Relaxed structures from a DFT study of Ru substituting for Al at the asymmetric 52.2° grain boundary (3 -4 0)/(2 -11 10) (Σ75) in CsCl-type RuAl

They can include metastable forms and reference structures, such as a clean host or a free molecule. Learned potentials proposed many of the starting structures, and made any amorphous part.

A form of the boundary (Al139Ru171), relaxed in r2SCAN:
310
Lattice="8.9491 0 -0.0006 -2.983 14.9152 0.0159 1.2551 -1.908 31.4805" pbc="T T T"
Al 0.007 5.365 0.269
Al 2.979 5.362 0.256
Al 5.966 5.362 0.254
Ru 1.492 3.279 0.615
Ru 4.473 3.28 0.614
Ru 7.457 3.281 0.614
Al 0.001 1.189 0.898
Al 2.978 1.19 0.897
Al 5.961 1.189 0.899
Ru -1.495 14.015 1.194
Ru 1.482 14.014 1.192
Ru 4.471 14.017 1.2
Al -0.005 11.923 1.469
Al 2.981 11.93 1.474
Al 5.964 11.928 1.464
Ru -1.497 9.843 1.822
Ru 1.502 9.849 1.823
Ru 4.48 9.848 1.832
Al 0.011 7.76 2.081
Al 3.005 7.758 2.085
Al 5.961 7.76 2.091
Ru 1.512 5.662 2.346
Ru 4.481 5.654 2.341
Ru 7.452 5.663 2.339
Al -0.003 3.588 2.721
Al 2.976 3.581 2.727
Al 5.967 3.582 2.724
Ru 1.483 1.497 2.998
Ru 4.458 1.495 2.998
Ru 7.443 1.505 2.986
Al -0.017 14.317 3.283
Al 2.952 14.318 3.265
Al 5.962 14.324 3.28
Ru -1.508 12.203 3.564
Ru 1.473 12.202 3.561
Ru 4.483 12.205 3.559
Al 0.003 10.151 3.935
Al 5.969 10.148 3.972
Al 3.009 10.153 3.964
Ru -1.478 8.079 4.164
Ru 1.538 8.087 4.157
Ru 4.491 8.074 4.213
Al 0.019 5.977 4.325
Al 3.045 5.957 4.395
Al 5.942 5.968 4.382
Ru 4.473 3.872 4.826
Ru 1.469 3.884 4.851
Ru 7.456 3.932 4.856
Al -0.035 1.805 5.062
Al 2.969 1.817 5.107
Al 5.929 1.818 5.084
Ru 7.407 -0.277 5.327
Ru 1.47 -0.27 5.386
Ru 4.43 -0.289 5.4
Al -0.07 12.514 5.548
Al 2.975 12.513 5.484
Al 5.968 12.53 5.578
Al 0.074 8.376 6.135
Al 5.995 8.352 6.224
Ru 1.535 10.458 6.225
Al 3.025 8.333 6.269
Ru 4.518 10.419 6.331
Ru -1.462 10.466 6.251
Ru 1.48 6.246 6.39
Ru 7.521 6.294 6.45
Ru 4.587 6.208 6.585
Al 2.939 4.151 6.867
Al 5.956 4.17 6.944
Al -0.019 4.169 6.989
Al 8.822 -0.009 7.309
Ru 1.384 2.081 7.34
Ru 7.426 2.136 7.251
Al 2.96 0.142 7.424
Al 5.909 0.092 7.373
Ru 4.424 2.192 7.393
Ru 1.461 12.781 7.539
Ru 4.319 12.776 7.542
Ru -1.486 12.822 7.731
Ru -1.343 8.516 8.216
Al 2.938 6.45 8.306
Ru 4.633 8.434 8.42
Ru 1.451 8.599 8.361
Ru 0.073 6.376 8.521
Ru 2.903 10.805 8.517
Ru 0.162 10.852 8.517
Ru 6.408 6.27 8.624
Ru 6.133 10.592 8.585
Ru 4.151 4.402 9.221
Ru -0.111 2.711 9.44
Ru 6.221 2.997 9.43
Ru 1.077 0.196 9.477
Ru 7.269 0.58 9.464
Al 5.584 13.018 9.487
Ru 0.096 13.577 9.497
Ru 2.598 2.404 9.553
Ru 2.742 13.398 9.559
Ru 4.637 0.907 9.714
Al 1.505 4.767 10.086
Ru 7.849 4.959 10.187
Al 4.852 6.461 10.492
Ru 2.439 7.111 10.483
Ru 6.415 8.457 10.499
Al -0.046 7.75 10.601
Ru 1.548 9.799 10.72
Al 3.993 9.146 10.784
Al -0.92 10.407 10.919
Ru 5.616 11.135 11.091
Al 3.203 11.738 11.3
Ru 0.735 12.367 11.38
Al -1.754 13.227 11.536
Ru 2.722 0.433 11.56
Ru 4.691 13.911 11.563
Al 0.159 1.088 11.735
Ru 6.615 1.734 11.672
Al 5.173 -0.415 11.77
Al 4.176 2.5 11.852
Ru 1.656 3.102 11.952
Ru 5.653 4.514 11.988
Al 8.118 3.757 12.298
Al 3.119 5.259 12.337
Ru 0.606 5.885 12.324
Al 7.05 6.629 12.476
Ru 4.559 7.358 12.678
Al 2.056 8.051 12.807
Ru -0.424 8.703 12.826
Al 6.083 9.408 12.978
Ru 3.611 10.086 13.102
Ru -1.325 11.472 13.246
Al 1.141 10.692 13.277
Al 5.133 12.159 13.441
Ru 2.63 12.842 13.525
Al 0.148 13.588 13.597
Ru 0.643 -0.603 13.676
Al 7.089 0.06 13.795
Ru 4.618 0.792 13.83
Al 2.138 1.468 13.922
Ru 8.583 2.119 14.032
Al 6.094 2.876 14.072
Ru 3.605 3.559 14.142
Al 1.11 4.263 14.309
Ru 7.558 4.964 14.416
Al 5.088 5.621 14.46
Ru 2.601 6.338 14.644
Al 0.122 7.001 14.699
Ru 6.589 7.69 14.844
Al 4.104 8.413 15.01
Ru 1.611 9.068 15.119
Al -0.872 9.772 15.176
Ru 5.61 10.474 15.296
Al 3.124 11.147 15.403
Ru 0.626 11.863 15.476
Al -1.853 12.576 15.517
Al 5.101 -0.937 15.741
Ru 4.601 13.27 15.667
Ru 2.618 -0.23 15.815
Al 9.072 0.465 15.965
Ru 6.593 1.177 16.007
Al 4.095 1.894 16.08
Ru 1.609 2.566 16.187
Al 8.091 3.268 16.307
Ru 5.608 3.972 16.364
Al 3.115 4.627 16.473
Ru 0.63 5.35 16.639
Al 7.097 6.039 16.783
Ru 4.619 6.702 16.839
Al 2.131 7.419 17.022
Ru -0.339 8.077 17.066
Al 6.109 8.777 17.173
Ru 3.615 9.482 17.341
Al 1.126 10.164 17.411
Ru -1.364 10.922 17.45
Al 5.081 11.572 17.561
Ru 2.601 12.248 17.652
Al 0.13 12.981 17.688
Ru 6.576 13.643 17.806
Al 7.071 -0.547 17.886
Ru 4.589 0.198 17.957
Al 2.086 0.881 18.041
Ru 8.544 1.568 18.237
Al 6.078 2.349 18.206
Ru 3.609 2.954 18.381
Al 1.136 3.632 18.504
Ru 7.643 4.337 18.656
Al 5.164 4.989 18.675
Ru 2.66 5.682 18.805
Al 0.169 6.412 19.007
Al 4.1 7.781 19.146
Ru 6.614 7.156 19.158
Al -0.899 9.283 19.185
Ru 1.566 8.526 19.494
Ru 5.564 9.938 19.53
Al 3.043 10.54 19.631
Al 7.06 11.952 19.748
Al 2.046 13.455 19.713
Ru 0.604 11.306 19.81
Ru 2.529 -0.87 19.92
Al 8.973 -0.187 19.947
Ru 4.497 12.608 19.923
Ru 6.484 0.673 20.102
Al 4.016 1.302 20.183
Ru 1.603 1.905 20.391
Al 8.139 2.633 20.563
Al 3.227 3.894 20.698
Ru 5.671 3.241 20.762
Al 7.265 5.29 20.882
Ru 0.804 4.584 20.984
Ru 4.78 5.929 20.999
Al 2.367 6.579 20.991
Ru -0.63 8.082 21.295
Al 5.714 8.273 21.396
Ru 2.582 12.133 21.768
Ru 4.477 -0.358 21.924
Ru 4.621 10.637 21.93
Ru 7.123 -0.537 21.985
Al 1.635 0.022 21.995
Ru 7.33 10.329 22.043
Ru -0.05 12.46 22.019
Ru 6.142 12.844 22.006
Ru 0.999 10.044 22.053
Ru 3.068 8.638 22.261
Ru 1.087 2.448 22.898
Ru 0.811 6.77 22.858
Ru 4.316 2.236 22.965
Ru 7.057 2.188 22.966
Ru 7.146 6.665 22.962
Ru 5.768 4.441 23.122
Ru 2.586 4.606 23.062
Al 4.281 6.591 23.177
Ru 8.562 4.524 23.266
Ru 8.706 0.219 23.752
Ru 2.9 0.264 23.94
Ru 5.758 0.259 23.944
Ru 2.795 10.849 24.09
Ru 5.835 10.959 24.143
Al 1.31 12.948 24.11
Al 4.259 12.899 24.059
Ru -0.207 10.904 24.232
Al -1.603 13.049 24.174
Al 1.263 8.871 24.538
Al 7.238 8.872 24.494
Al 4.28 8.89 24.616
Ru 2.632 6.832 24.898
Ru -0.302 6.746 25.032
Ru 5.739 6.795 25.093
Ru 2.701 2.621 25.152
Ru 8.681 2.574 25.231
Al 4.194 4.708 25.213
Ru 5.684 2.583 25.258
Al 1.224 4.688 25.259
Al 7.145 4.665 25.348
Al 1.251 0.51 25.905
Al 7.289 0.526 25.935
Al 4.244 0.528 25.999
Ru 2.789 13.329 26.083
Ru 5.749 13.31 26.096
Ru -0.187 13.317 26.156
Al 1.29 11.222 26.398
Al 4.25 11.224 26.376
Al 7.254 11.235 26.42
Ru -0.237 9.108 26.627
Ru 5.75 9.156 26.632
Ru 2.746 9.169 26.656
Al 1.277 7.073 27.1
Al 4.174 7.083 27.087
Al 7.2 7.063 27.158
Ru 2.728 4.967 27.269
Ru 5.681 4.953 27.325
Ru 8.697 4.961 27.319
Al 1.25 2.893 27.511
Al 4.211 2.888 27.519
Al 7.216 2.889 27.547
Ru 2.736 0.835 27.924
Ru 5.746 0.838 27.921
Ru 8.727 0.838 27.918
Al 1.257 -1.284 28.202
Al 4.267 -1.278 28.217
Al 7.237 -1.277 28.2
Ru -0.224 11.536 28.496
Ru 2.761 11.545 28.484
Ru 5.736 11.543 28.484
Al 1.252 9.458 28.759
Al 4.244 9.46 28.756
Al 7.222 9.452 28.761
Ru -0.233 7.377 29.144
Ru 2.738 7.386 29.141
Ru 5.707 7.378 29.136
Al 1.258 5.281 29.392
Al 4.214 5.282 29.397
Al 7.208 5.28 29.401
Ru 2.739 3.192 29.651
Ru 5.717 3.191 29.66
Ru 8.716 3.197 29.66
Al 1.256 1.113 30.018
Al 4.238 1.11 30.008
Al 7.224 1.117 30.014
Ru 2.748 -0.977 30.283
Ru 5.737 -0.973 30.291
Ru 8.714 -0.975 30.289
Al 1.258 11.851 30.584
Al 4.241 11.851 30.586
Al 7.218 11.851 30.585
Ru -0.238 9.759 30.868
Ru 2.746 9.76 30.868
Ru 5.727 9.762 30.868
Al 1.253 7.678 31.229
Al 4.24 7.678 31.226
Al 7.212 7.675 31.214
Ru -0.236 5.55 31.48
Ru 2.748 5.552 31.483
Ru 5.727 5.58 31.48
